Relaxed structures: TiNi2ZnAl4

In TiNi2ZnAl4, one Ti atom in 4 was replaced by Zr, Nb or Mo. All runs used one cell of 32 atoms, in which the atoms and the lattice relaxed.

TiNi2ZnAl4 (I4/mmm), relaxed in r2SCAN:
{"group": "I4/mmm", "cell": {"a": 3.915, "c": 14.119}, "sites": [["Al", "8g", 0, 0.5, 0.1415], ["Ni", "4e", 0, 0, 0.2393], ["Ti", "2a", 0, 0, 0], ["Zn", "2b", 0, 0, 0.5]]}

TiNi2ZnAl4 (started in I4/mmm), relaxed in PBEsol (doubtful: it relaxed to a cell whose proportions differ from the given one's by over 8%):
{"group": "C2/m", "cell": {"a": 5.524, "b": 5.524, "c": 7.572, "beta": 111.38}, "sites": [["Al", "8j", 0.109, 0.25, 0.718], ["Ni", "4i", 0.2393, 0, 0.4787], ["Ti", "2a", 0, 0, 0], ["Zn", "2b", 0, 0.5, 0]]}

TiNi2ZnAl4 (started in I4/mmm), relaxed in HSE06:
{"group": "C2/m", "cell": {"a": 5.555, "b": 5.555, "c": 7.576, "beta": 111.5}, "sites": [["Al", "8j", 0.1087, 0.25, 0.7173], ["Ni", "4i", 0.2374, 0, 0.475], ["Ti", "2a", 0, 0, 0], ["Zn", "2b", 0, 0.5, 0]]}

Zr substituting for Ti in TiNi2ZnAl4 (I4/mmm), 1 in 4, relaxed in r2SCAN:
{"group": "C2/m", "cell": {"a": 11.126, "b": 11.127, "c": 7.634, "beta": 111.38}, "sites": [["Al", "8j", 0.0538, 0.3753, 0.7163], ["Al", "8j", 0.0547, 0.126, 0.712], ["Al", "8j", 0.1962, 0.3756, 0.2851], ["Al", "8j", 0.198, 0.1264, 0.2867], ["Ni", "4i", 0.1188, 0.5, 0.4788], ["Ni", "4i", 0.1198, 0, 0.4755], ["Ni", "8j", 0.1301, 0.2509, 0.5207], ["Ti", "2b", 0, 0.5, 0], ["Ti", "4e", 0.25, 0.25, 0], ["Zn", "4g", 0, 0.2543, 0], ["Zn", "4i", 0.2458, 0.5, 0.0007], ["Zr", "2a", 0, 0, 0]]}

Zr substituting for Ti in TiNi2ZnAl4 (I4/mmm), 1 in 4, relaxed in PBEsol (doubtful: it relaxed to a cell whose proportions differ from the given one's by over 8%):
{"group": "C2/m", "cell": {"a": 11.1, "b": 11.1, "c": 7.619, "beta": 111.37}, "sites": [["Al", "8j", 0.054, 0.3753, 0.7172], ["Al", "8j", 0.0549, 0.126, 0.7131], ["Al", "8j", 0.196, 0.3756, 0.2842], ["Al", "8j", 0.1977, 0.1264, 0.2856], ["Ni", "4i", 0.1189, 0.5, 0.479], ["Ni", "4i", 0.1198, 0, 0.4755], ["Ni", "8j", 0.1301, 0.2508, 0.5206], ["Ti", "2b", 0, 0.5, 0], ["Ti", "4e", 0.25, 0.25, 0], ["Zn", "4g", 0, 0.254, 0], ["Zn", "4i", 0.2462, 0.5, 0.0006], ["Zr", "2a", 0, 0, 0]]}

Zr substituting for Ti in TiNi2ZnAl4 (I4/mmm), 1 in 4, relaxed in HSE06:
{"group": "C2/m", "cell": {"a": 11.167, "b": 11.164, "c": 7.626, "beta": 111.49}, "sites": [["Al", "8j", 0.0538, 0.3753, 0.7163], ["Al", "8j", 0.0547, 0.1261, 0.7121], ["Al", "8j", 0.1961, 0.3755, 0.2848], ["Al", "8j", 0.1981, 0.1264, 0.2869], ["Ni", "4i", 0.1179, 0.5, 0.4749], ["Ni", "4i", 0.1188, 0, 0.4718], ["Ni", "8j", 0.1311, 0.2508, 0.5245], ["Ti", "2b", 0, 0.5, 0], ["Ti", "4e", 0.25, 0.25, 0], ["Zn", "4g", 0, 0.2542, 0], ["Zn", "4i", 0.2459, 0.5, 0.0005], ["Zr", "2a", 0, 0, 0]]}

Nb substituting for Ti in TiNi2ZnAl4 (I4/mmm), 1 in 4, relaxed in r2SCAN:
{"group": "C2/m", "cell": {"a": 11.084, "b": 11.085, "c": 7.578, "beta": 111.45}, "sites": [["Al", "8j", 0.054, 0.375, 0.7166], ["Al", "8j", 0.0546, 0.1252, 0.7169], ["Al", "8j", 0.1959, 0.1254, 0.2828], ["Al", "8j", 0.196, 0.3751, 0.2839], ["Nb", "2a", 0, 0, 0], ["Ni", "4i", 0.1195, 0, 0.4781], ["Ni", "4i", 0.1198, 0.5, 0.4795], ["Ni", "8j", 0.1301, 0.2501, 0.5206], ["Ti", "2b", 0, 0.5, 0], ["Ti", "4e", 0.25, 0.25, 0], ["Zn", "4g", 0, 0.2521, 0], ["Zn", "4i", 0.248, 0.5, 0.0003]]}

Nb substituting for Ti in TiNi2ZnAl4 (I4/mmm), 1 in 4, relaxed in PBEsol (doubtful: it relaxed to a cell whose proportions differ from the given one's by over 8%):
{"group": "C2/m", "cell": {"a": 11.058, "b": 11.059, "c": 7.568, "beta": 111.43}, "sites": [["Al", "8j", 0.0543, 0.375, 0.7175], ["Al", "8j", 0.0547, 0.1252, 0.7175], ["Al", "8j", 0.1957, 0.1253, 0.2822], ["Al", "8j", 0.1958, 0.3751, 0.283], ["Nb", "2a", 0, 0, 0], ["Ni", "4i", 0.1196, 0, 0.4785], ["Ni", "4i", 0.1198, 0.5, 0.4795], ["Ni", "8j", 0.1301, 0.2501, 0.5205], ["Ti", "2b", 0, 0.5, 0], ["Ti", "4e", 0.25, 0.25, 0], ["Zn", "4g", 0, 0.252, 0], ["Zn", "4i", 0.2481, 0.5, 0.0003]]}

Nb substituting for Ti in TiNi2ZnAl4 (I4/mmm), 1 in 4, relaxed in HSE06:
{"group": "C2/m", "cell": {"a": 11.122, "b": 11.122, "c": 7.567, "beta": 111.55}, "sites": [["Al", "8j", 0.0539, 0.3749, 0.7168], ["Al", "8j", 0.055, 0.1253, 0.7177], ["Al", "8j", 0.1957, 0.1256, 0.2821], ["Al", "8j", 0.196, 0.3752, 0.2837], ["Nb", "2a", 0, 0, 0], ["Ni", "4i", 0.1183, 0, 0.4737], ["Ni", "4i", 0.1191, 0.5, 0.4762], ["Ni", "8j", 0.1311, 0.25, 0.5242], ["Ti", "2b", 0, 0.5, 0], ["Ti", "4e", 0.25, 0.25, 0], ["Zn", "4g", 0, 0.2519, 0], ["Zn", "4i", 0.2482, 0.5, 0.0002]]}

Mo substituting for Ti in TiNi2ZnAl4 (I4/mmm), 1 in 4, relaxed in r2SCAN:
{"group": "C2/m", "cell": {"a": 11.061, "b": 11.059, "c": 7.543, "beta": 111.5}, "sites": [["Al", "8j", 0.0543, 0.3749, 0.7164], ["Al", "8j", 0.0544, 0.125, 0.719], ["Al", "8j", 0.1954, 0.1248, 0.282], ["Al", "8j", 0.1956, 0.3747, 0.2827], ["Mo", "2a", 0, 0, 0], ["Ni", "4i", 0.1193, 0, 0.4806], ["Ni", "4i", 0.1207, 0.5, 0.48], ["Ni", "8j", 0.1298, 0.2492, 0.5192], ["Ti", "2b", 0, 0.5, 0], ["Ti", "4e", 0.25, 0.25, 0], ["Zn", "4g", 0, 0.2509, 0], ["Zn", "4i", 0.249, 0.5, 0.9999]]}

Mo substituting for Ti in TiNi2ZnAl4 (I4/mmm), 1 in 4, relaxed in PBEsol (doubtful: it relaxed to a cell whose proportions differ from the given one's by over 8%):
{"group": "C2/m", "cell": {"a": 11.034, "b": 11.033, "c": 7.536, "beta": 111.47}, "sites": [["Al", "8j", 0.0544, 0.125, 0.7195], ["Al", "8j", 0.0545, 0.3749, 0.7171], ["Al", "8j", 0.1952, 0.1247, 0.2815], ["Al", "8j", 0.1954, 0.3746, 0.2819], ["Mo", "2a", 0, 0, 0], ["Ni", "4i", 0.1195, 0, 0.4811], ["Ni", "4i", 0.1207, 0.5, 0.48], ["Ni", "8j", 0.1298, 0.2492, 0.5191], ["Ti", "2b", 0, 0.5, 0], ["Ti", "4e", 0.25, 0.25, 0], ["Zn", "4g", 0, 0.2509, 0], ["Zn", "4i", 0.2491, 0.5, 0]]}

Mo substituting for Ti in TiNi2ZnAl4 (I4/mmm), 1 in 4, relaxed in HSE06:
{"group": "C2/m", "cell": {"a": 11.098, "b": 11.089, "c": 7.533, "beta": 111.61}, "sites": [["Al", "8j", 0.0542, 0.3749, 0.7168], ["Al", "8j", 0.0546, 0.1252, 0.7191], ["Al", "8j", 0.1955, 0.3748, 0.2826], ["Al", "8j", 0.1955, 0.125, 0.2819], ["Mo", "2a", 0, 0, 0], ["Ni", "4i", 0.118, 0, 0.4754], ["Ni", "4i", 0.12, 0.5, 0.4772], ["Ni", "8j", 0.1306, 0.2491, 0.5224], ["Ti", "2b", 0, 0.5, 0], ["Ti", "4e", 0.25, 0.25, 0], ["Zn", "4g", 0, 0.2504, 0], ["Zn", "4i", 0.2496, 0.5, 0.9999]]}
